Relaxed surfaces of Mo7N6Pd4V (P-6m2)

Miller indices refer to the conventional cell with roughly a = 2.8 Å, c = 29.8 Å. A slab's termination, or an adsorbate's site, needn't be the most stable one. Unless it was free, the lattice is the bulk crystal's, which may come from another functional.

A (0001) slab (Mo7N6Pd4V), relaxed in r2SCAN with the first 12 atoms held:
18
Lattice="2.8376 0 0 -1.4188 2.4574 0 0 0 42.2047" pbc="T T F"
Mo 0 0 12.257
N 0 1.638 13.67
Mo 0 0 15.071
Pd 0 1.638 17.223
Pd 1.419 0.819 19.545
Mo 0 0 21.698
N 1.419 0.819 23.111
Mo 0 0 24.512
N 1.419 0.819 25.923
V 0 0 27.23
N 1.419 0.819 28.537
Mo 0 0 29.948
Pd 0 1.638 7.294
Mo 0 0 9.439
N 0 1.638 10.848
N 1.419 0.819 31.341
Mo 0 0 32.764
Pd 1.419 0.819 34.908
